Relaxed structures from a DFT study of the reaction O-H* + O-MoO2Cl* → (O)2MoO2* + HCl (later ligand exchange; following O-H* + MoO2Cl2 → O-MoO2Cl* + HCl; the grafted Mo is bonded to one O of the surface) on Si(100)-(2×1), with one OH and one H on each dimer, and every OH on the same side of the row

They can include metastable forms and reference structures, such as a clean host or a free molecule. Learned potentials proposed many of the starting structures, and made any amorphous part.

A slab (ClH23MoO6Si56), relaxed in r2SCAN+rVV10 with the first 32 atoms held:
87
Lattice="10.8715 0 0 0 10.8715 0 0 0 25" pbc="T T F"
H 0.806 0.806 6.006
H 6.239 0.804 6
H 1.912 1.912 6.006
H 7.35 1.914 6
H 3.524 3.524 6.006
H 8.957 3.522 6
H 4.63 4.63 6.006
H 10.068 4.632 6
H 0.804 6.239 6
H 6.242 6.242 6.006
H 7.348 7.348 6.006
H 1.914 7.35 6
H 3.522 8.957 6
H 8.959 8.959 6.006
H 4.632 10.068 6
H 10.066 10.066 6.006
Si 0 0 6.928
Si 5.436 0 6.928
Si 2.718 2.718 6.928
Si 8.154 2.718 6.928
Si 0 5.436 6.928
Si 5.436 5.436 6.928
Si 2.718 8.154 6.928
Si 8.154 8.154 6.928
Si 4.077 1.359 8.287
Si 9.513 1.359 8.287
Si 1.359 4.077 8.287
Si 6.795 4.077 8.287
Si 4.077 6.795 8.287
Si 9.513 6.795 8.287
Si 1.359 9.513 8.287
Si 6.795 9.513 8.287
Si 8.131 0.026 9.643
Si 5.459 2.7 9.642
Si 10.848 2.739 9.647
Si 8.178 5.406 9.642
Si 2.697 5.458 9.644
Si 0.026 8.133 9.64
Si 5.413 8.176 9.643
Si 2.731 10.854 9.647
Si 1.347 1.358 10.938
Si 4.082 4.082 10.924
Si 6.792 6.782 10.912
Si 9.517 9.516 10.914
Si 6.8 1.371 11.078
Si 9.509 4.068 11.087
Si 1.36 6.796 11.078
Si 4.073 9.517 11.075
Si 2.735 2.708 12.24
Si 8.174 8.128 12.209
Si 5.451 5.425 12.252
Si 10.86 10.863 12.266
Si 5.44 0.008 12.459
Si 8.154 2.716 12.502
Si 0 5.433 12.472
Si 2.722 8.152 12.476
Si 4.029 1.434 13.733
Si 1.453 4.024 13.712
Si 4.154 6.727 13.723
Si 9.447 6.859 13.721
Si 6.875 9.428 13.653
Si 1.291 9.57 13.733
Si 9.551 1.265 13.774
Si 6.731 4.147 13.758
Si 2.245 0.482 14.936
Si 0.55 2.194 14.877
Si 7.646 5.965 14.942
Si 5.942 7.682 14.924
Si 10.375 8.64 14.947
Si 4.934 3.228 14.965
Si 3.224 4.945 14.962
Si 8.611 10.296 14.973
H 10.739 8.256 16.344
H 2.576 0.15 16.353
H 5.277 2.852 16.366
H 8.015 5.656 16.355
O 5.47 8.147 16.447
O 0.142 2.635 16.463
O 8.199 2.877 16.502
O 2.699 5.368 16.477
O 7.931 10.471 16.474
H 6.036 8.814 16.854
H 3.246 5.996 16.959
H 8.434 0.01 17.196
Mo 9.524 2.711 17.532
O 9.344 1.211 18.313
Cl 9.599 4.407 19.018

A slab (H22MoO6Si56), relaxed in r2SCAN+rVV10 with the first 32 atoms held:
85
Lattice="10.8715 0 0 0 10.8715 0 0 0 25" pbc="T T F"
H 0.806 0.806 6.006
H 6.239 0.804 6
H 1.912 1.912 6.006
H 7.35 1.914 6
H 3.524 3.524 6.006
H 8.957 3.522 6
H 4.63 4.63 6.006
H 10.068 4.632 6
H 0.804 6.239 6
H 6.242 6.242 6.006
H 7.348 7.348 6.006
H 1.914 7.35 6
H 3.522 8.957 6
H 8.959 8.959 6.006
H 4.632 10.068 6
H 10.066 10.066 6.006
Si 0 0 6.928
Si 5.436 0 6.928
Si 2.718 2.718 6.928
Si 8.154 2.718 6.928
Si 0 5.436 6.928
Si 5.436 5.436 6.928
Si 2.718 8.154 6.928
Si 8.154 8.154 6.928
Si 4.077 1.359 8.287
Si 9.513 1.359 8.287
Si 1.359 4.077 8.287
Si 6.795 4.077 8.287
Si 4.077 6.795 8.287
Si 9.513 6.795 8.287
Si 1.359 9.513 8.287
Si 6.795 9.513 8.287
Si 8.135 0.021 9.646
Si 5.469 2.694 9.64
Si 10.847 2.743 9.641
Si 8.165 5.42 9.648
Si 2.693 5.461 9.641
Si 0.017 8.143 9.648
Si 5.415 8.173 9.646
Si 2.742 10.839 9.64
Si 1.352 1.345 10.904
Si 4.091 4.084 10.904
Si 6.789 6.8 10.942
Si 9.507 9.519 10.942
Si 6.806 1.359 11.083
Si 9.508 4.083 11.074
Si 1.353 6.8 11.074
Si 4.077 9.502 11.083
Si 2.759 2.677 12.184
Si 0.002 0.012 12.261
Si 5.424 5.434 12.261
Si 8.17 8.138 12.266
Si 8.166 2.724 12.484
Si 10.859 5.449 12.467
Si 2.712 8.142 12.484
Si 5.456 10.852 12.468
Si 1.453 3.983 13.608
Si 4.029 1.407 13.7
Si 6.736 4.154 13.727
Si 6.872 9.436 13.739
Si 1.282 9.571 13.727
Si 9.582 1.305 13.767
Si 4.131 6.725 13.766
Si 9.45 6.858 13.777
Si 2.253 0.473 14.919
Si 0.584 2.208 14.902
Si 4.963 3.183 14.919
Si 3.228 4.852 14.902
Si 7.637 5.94 14.968
Si 5.935 7.66 14.977
Si 10.368 8.67 14.968
Si 8.647 10.372 14.977
H 2.607 0.148 16.332
H 5.288 2.829 16.332
O 10.704 5.604 16.271
H 7.951 5.555 16.373
H 10.753 8.357 16.373
O 0.428 2.768 16.486
O 2.667 5.009 16.486
O 5.535 8.194 16.491
O 8.112 10.772 16.491
Mo 0.917 4.518 17.001
H 8.743 0.292 17.1
H 5.137 7.564 17.097
O 0.768 4.669 18.671

A slab (H22MoO6Si56), relaxed in r2SCAN+rVV10 with the first 32 atoms held:
85
Lattice="10.8715 0 0 0 10.8715 0 0 0 25" pbc="T T F"
H 0.806 0.806 6.006
H 6.239 0.804 6
H 1.912 1.912 6.006
H 7.35 1.914 6
H 3.524 3.524 6.006
H 8.957 3.522 6
H 4.63 4.63 6.006
H 10.068 4.632 6
H 0.804 6.239 6
H 6.242 6.242 6.006
H 7.348 7.348 6.006
H 1.914 7.35 6
H 3.522 8.957 6
H 8.959 8.959 6.006
H 4.632 10.068 6
H 10.066 10.066 6.006
Si 0 0 6.928
Si 5.436 0 6.928
Si 2.718 2.718 6.928
Si 8.154 2.718 6.928
Si 0 5.436 6.928
Si 5.436 5.436 6.928
Si 2.718 8.154 6.928
Si 8.154 8.154 6.928
Si 4.077 1.359 8.287
Si 9.513 1.359 8.287
Si 1.359 4.077 8.287
Si 6.795 4.077 8.287
Si 4.077 6.795 8.287
Si 9.513 6.795 8.287
Si 1.359 9.513 8.287
Si 6.795 9.513 8.287
Si 8.129 0.025 9.642
Si 5.448 2.695 9.646
Si 10.847 2.743 9.643
Si 8.177 5.424 9.646
Si 2.696 5.455 9.645
Si 0.019 8.122 9.642
Si 5.417 8.177 9.645
Si 2.749 10.854 9.641
Si 1.372 1.371 10.914
Si 4.066 4.073 10.933
Si 6.798 6.803 10.932
Si 9.501 9.499 10.912
Si 6.791 1.362 11.077
Si 9.511 4.081 11.078
Si 1.354 6.783 11.08
Si 4.089 9.521 11.079
Si 5.469 5.401 12.233
Si 0.04 10.831 12.189
Si 2.7 2.727 12.276
Si 8.145 8.168 12.273
Si 2.733 8.142 12.45
Si 5.445 0.008 12.493
Si 8.146 2.726 12.466
Si 10.869 5.424 12.494
Si 9.61 1.264 13.615
Si 4.017 1.443 13.734
Si 4.158 6.703 13.667
Si 9.435 6.856 13.73
Si 1.313 9.561 13.703
Si 1.412 4.017 13.8
Si 6.733 4.133 13.766
Si 6.851 9.458 13.792
Si 2.246 0.466 14.926
Si 0.508 2.133 14.923
Si 5.904 7.617 14.945
Si 10.406 8.628 14.924
Si 8.735 10.362 14.912
Si 4.92 3.234 14.969
Si 3.231 4.968 14.968
Si 7.648 5.945 14.958
H 2.577 0.102 16.335
O 7.983 2.887 16.253
H 10.764 8.298 16.335
H 5.243 2.857 16.373
H 8.012 5.637 16.37
O 8.571 0.05 16.493
O 10.808 2.265 16.501
O 2.802 5.48 16.481
O 5.269 7.892 16.464
H 3.377 6.15 16.868
Mo 9.053 1.803 17.008
H 5.852 8.268 17.13
O 8.881 1.962 18.675

A slab (H22MoO6Si56), relaxed in r2SCAN+rVV10 with the first 32 atoms held:
85
Lattice="10.8715 0 0 0 10.8715 0 0 0 25" pbc="T T F"
H 0.806 0.806 6.006
H 6.239 0.804 6
H 1.912 1.912 6.006
H 7.35 1.914 6
H 3.524 3.524 6.006
H 8.957 3.522 6
H 4.63 4.63 6.006
H 10.068 4.632 6
H 0.804 6.239 6
H 6.242 6.242 6.006
H 7.348 7.348 6.006
H 1.914 7.35 6
H 3.522 8.957 6
H 8.959 8.959 6.006
H 4.632 10.068 6
H 10.066 10.066 6.006
Si 0 0 6.928
Si 5.436 0 6.928
Si 2.718 2.718 6.928
Si 8.154 2.718 6.928
Si 0 5.436 6.928
Si 5.436 5.436 6.928
Si 2.718 8.154 6.928
Si 8.154 8.154 6.928
Si 4.077 1.359 8.287
Si 9.513 1.359 8.287
Si 1.359 4.077 8.287
Si 6.795 4.077 8.287
Si 4.077 6.795 8.287
Si 9.513 6.795 8.287
Si 1.359 9.513 8.287
Si 6.795 9.513 8.287
Si 8.134 0.023 9.645
Si 5.467 2.7 9.641
Si 10.847 2.742 9.642
Si 8.166 5.413 9.646
Si 2.694 5.461 9.643
Si 0.024 8.142 9.646
Si 5.414 8.173 9.645
Si 2.737 10.84 9.642
Si 1.347 1.345 10.913
Si 4.091 4.089 10.913
Si 6.785 6.791 10.934
Si 9.516 9.521 10.932
Si 6.807 1.367 11.079
Si 9.509 4.079 11.077
Si 1.358 6.799 11.078
Si 4.071 9.501 11.08
Si 2.759 2.677 12.188
Si 8.187 8.12 12.233
Si 10.862 0.015 12.274
Si 5.419 5.445 12.276
Si 8.163 2.725 12.493
Si 10.864 5.443 12.466
Si 2.715 8.143 12.494
Si 5.451 10.86 12.45
Si 1.456 3.982 13.614
Si 4.031 1.408 13.703
Si 6.735 4.161 13.734
Si 6.876 9.421 13.667
Si 1.282 9.574 13.73
Si 9.568 1.304 13.795
Si 4.131 6.735 13.799
Si 9.451 6.85 13.766
Si 2.252 0.475 14.924
Si 0.582 2.209 14.911
Si 4.964 3.184 14.925
Si 3.227 4.851 14.922
Si 8.622 10.333 14.947
Si 7.639 5.951 14.969
Si 5.949 7.685 14.968
Si 10.367 8.662 14.959
H 2.609 0.147 16.335
H 5.293 2.821 16.335
O 10.703 5.606 16.263
H 7.963 5.573 16.373
H 10.731 8.354 16.371
O 0.42 2.77 16.493
O 2.656 4.985 16.5
O 5.52 8.196 16.482
O 7.986 10.603 16.466
H 6.097 8.862 16.871
Mo 0.904 4.52 17.012
H 8.57 0.1 17.135
O 0.734 4.673 18.679
